Relaxed point defects in TlB3O5 (P212121)

Each is one defect in a periodic cell, named by the atoms that it adds and removes. Nearby atoms may have rearranged, and its site needn't be the most stable one. Unless it was free, the lattice is the bulk crystal's, which may come from another functional.

N in place of one O atom (B24NO39Tl8, charge -1), loosely relaxed in r2SCAN:
72
Lattice="5.2207 -8.2678 0 -5.2207 -8.2678 0 0 0 -10.2517" pbc="T T T"
B 3.583 -9.203 -9.867
B -1.559 -9.214 -9.815
O 0.167 -3.725 -9.773
O 0.268 -11.951 -9.698
O 3.5 -10.501 -9.509
O -1.658 -10.509 -9.386
O -0.69 -8.337 -9.162
O 4.414 -8.319 -9.157
Tl -2.405 -5.699 -8.941
Tl 2.696 -6.073 -8.841
B -0.653 -2.959 -8.772
B -0.528 -11.169 -8.734
B 0.248 -8.835 -8.267
B 0.163 -0.582 -8.309
O 0.34 -10.176 -8.058
O 0.275 -1.921 -8.144
N -1.224 -3.888 -7.758
O -1.054 -12.13 -7.745
O -4.211 -8.023 -7.622
O 1.087 -7.98 -7.603
O -0.354 -14.331 -7.277
O -0.343 -6.078 -7.215
B -0.22 -12.995 -7.087
B -0.308 -4.707 -7.062
B 0.518 -15.351 -6.619
B 0.559 -7.051 -6.587
Tl 2.625 -10.442 -6.475
Tl -2.872 -10.211 -6.542
O 0.764 -12.509 -6.241
O 0.704 -4.191 -6.208
O 1.688 -6.361 -5.95
O -3.574 -6.44 -5.946
O 4.948 -7.859 -5.651
B 1.598 -13.41 -5.559
O -0.191 -7.861 -5.603
B 1.567 -5.063 -5.545
B 4.189 -7.303 -4.68
B -0.972 -7.319 -4.649
O -2.861 -4.596 -4.583
O 2.324 -4.522 -4.555
O -0.988 -14.262 -4.326
O -0.924 -6.016 -4.258
O -1.826 -8.209 -3.974
O 3.379 -8.194 -3.964
Tl -0.171 -10.487 -3.899
Tl -0.171 -2.181 -3.811
B -2.059 -5.359 -3.619
B 3.126 -5.344 -3.632
B 2.367 -7.688 -3.168
B -2.807 -7.703 -3.137
O 2.239 -6.353 -2.984
O -2.921 -6.364 -2.938
O -1.559 -12.705 -2.609
O -1.553 -4.392 -2.629
O -3.666 -8.551 -2.49
O 1.491 -8.54 -2.539
O -2.282 -10.51 -2.161
O 2.907 -10.471 -2.199
B -2.409 -11.847 -1.965
B 2.805 -11.807 -1.99
B -3.129 -9.495 -1.484
B 2.036 -9.458 -1.53
Tl 0.136 -6.351 -1.275
Tl 0.273 -14.666 -1.15
O 1.829 -12.305 -1.142
O 1.818 -4.07 -1.13
O 0.928 -10.114 -0.842
O 0.961 -1.861 -0.814
O -2.31 -8.704 -0.565
O 2.842 -8.645 -0.607
B 0.97 -3.173 -0.45
B 1.002 -11.41 -0.444

N in place of one O atom (B24NO39Tl8, charge +1), relaxed in r2SCAN:
72
Lattice="5.2207 -8.2678 0 -5.2207 -8.2678 0 0 0 -10.2517" pbc="T T T"
B 3.648 -9.123 -9.908
B -1.53 -9.257 -9.785
O 0.189 -3.709 -9.712
O 0.426 -11.958 -9.568
O 3.532 -10.43 -9.494
O -1.552 -10.563 -9.406
O 4.508 -8.269 -9.219
O -0.73 -8.358 -9.052
Tl -2.433 -6.149 -9.057
Tl 2.706 -6.025 -8.922
B -0.567 -2.867 -8.809
B -0.509 -11.243 -8.727
B 0.215 -0.539 -8.335
B 0.268 -8.759 -8.206
O 0.303 -1.88 -8.144
O 0.405 -10.136 -7.978
N -1.261 -3.819 -7.78
O -1.034 -12.118 -7.714
O -4.167 -7.988 -7.625
O 1.112 -7.908 -7.592
O -0.36 -14.337 -7.255
Tl 2.297 -10.942 -7.326
O -0.385 -5.995 -7.242
B -0.219 -13.019 -7.085
B -0.364 -4.67 -6.954
B 0.506 -15.361 -6.594
B 0.537 -6.985 -6.576
Tl -2.885 -10.098 -6.352
O 0.826 -12.518 -6.287
O 0.56 -4.141 -6.08
O -3.595 -6.463 -5.894
O 1.62 -6.292 -5.925
O 4.914 -7.876 -5.677
O -0.251 -7.823 -5.672
B 1.63 -13.436 -5.533
B 1.486 -5.018 -5.47
B -0.988 -7.31 -4.661
B 4.126 -7.315 -4.725
O -2.82 -4.585 -4.604
O 2.276 -4.496 -4.511
O -1.032 -14.274 -4.342
O -0.905 -6.017 -4.247
O 3.282 -8.208 -4.054
O -1.822 -8.207 -3.979
Tl -0.176 -10.482 -3.801
Tl -0.205 -2.141 -3.796
B -2.036 -5.353 -3.611
B 3.094 -5.348 -3.627
B 2.323 -7.708 -3.193
B -2.789 -7.698 -3.12
O 2.221 -6.37 -2.979
O -2.912 -6.355 -2.945
O -1.567 -12.719 -2.599
O -1.537 -4.386 -2.628
O 1.475 -8.566 -2.527
O -3.627 -8.543 -2.442
O 2.924 -10.47 -2.168
O -2.262 -10.516 -2.118
B 2.832 -11.809 -1.971
B -2.403 -11.855 -1.942
B -3.116 -9.499 -1.453
B 2.054 -9.456 -1.516
Tl 0.134 -14.63 -1.383
Tl 0.164 -6.331 -1.367
O 1.877 -12.319 -1.098
O 1.834 -4.078 -1.086
O 0.98 -10.12 -0.763
O 0.972 -1.869 -0.782
O 2.876 -8.603 -0.626
O -2.3 -8.722 -0.493
B 1.086 -11.42 -0.39
B 0.996 -3.177 -0.421

N in place of one O atom (B24NO39Tl8, atomic moments summing to 0.7 μB), loosely relaxed in r2SCAN:
72
Lattice="5.2207 -8.2678 0 -5.2207 -8.2678 0 0 0 -10.2517" pbc="T T T"
B 3.595 -9.202 -9.879
B -1.6 -9.217 -9.795
O 0.181 -3.723 -9.753
O 0.26 -11.962 -9.687
O 3.525 -10.505 -9.513
O -1.665 -10.517 -9.395
O 4.429 -8.32 -9.17
O -0.766 -8.318 -9.109
Tl -2.474 -6.039 -8.862
Tl 2.748 -6.045 -8.916
B -0.604 -2.914 -8.813
B -0.539 -11.175 -8.74
B 0.219 -8.821 -8.268
B 0.167 -0.567 -8.313
O 0.331 -10.161 -8.074
O 0.268 -1.913 -8.123
O -1.07 -12.113 -7.735
O -4.191 -7.999 -7.65
N -1.163 -3.82 -7.701
O 1.083 -7.975 -7.621
O -0.342 -14.311 -7.288
O -0.323 -6.044 -7.272
B -0.222 -12.973 -7.089
B -0.24 -4.71 -7.032
B 0.523 -15.331 -6.628
B 0.564 -7.046 -6.606
Tl -2.805 -10.178 -6.474
Tl 2.441 -10.265 -6.441
O 0.764 -12.485 -6.245
O 0.706 -4.19 -6.164
O -3.553 -6.413 -5.985
O 1.679 -6.368 -5.949
O -0.258 -16.111 -5.668
O -0.217 -7.847 -5.654
B 1.608 -13.384 -5.571
B 1.583 -5.08 -5.516
B -0.983 -7.316 -4.675
B 4.2 -7.304 -4.69
O -2.856 -4.581 -4.589
O 2.348 -4.543 -4.542
O -0.959 -14.272 -4.293
O -0.929 -6.016 -4.276
O -1.824 -8.213 -3.997
O 3.364 -8.202 -4.01
Tl -0.185 -10.497 -3.811
Tl -0.183 -2.198 -3.786
B -2.064 -5.36 -3.629
B 3.146 -5.353 -3.61
B -2.808 -7.715 -3.154
B 2.374 -7.705 -3.177
O -2.933 -6.375 -2.969
O 2.267 -6.369 -2.966
O -1.538 -12.704 -2.59
O -1.556 -4.417 -2.62
O -3.658 -8.563 -2.495
O 1.501 -8.561 -2.548
O 2.906 -10.496 -2.187
O -2.265 -10.508 -2.126
B 2.804 -11.834 -1.974
B -2.395 -11.847 -1.947
B -3.139 -9.493 -1.476
B 2.04 -9.476 -1.529
Tl 0.183 -14.618 -1.322
Tl 0.149 -6.359 -1.325
O 1.834 -12.33 -1.115
O 1.826 -4.076 -1.122
O 0.931 -10.13 -0.838
O 0.948 -1.872 -0.818
O 2.845 -8.654 -0.61
O -2.357 -8.685 -0.528
B 0.979 -3.181 -0.453
B 1.004 -11.427 -0.431
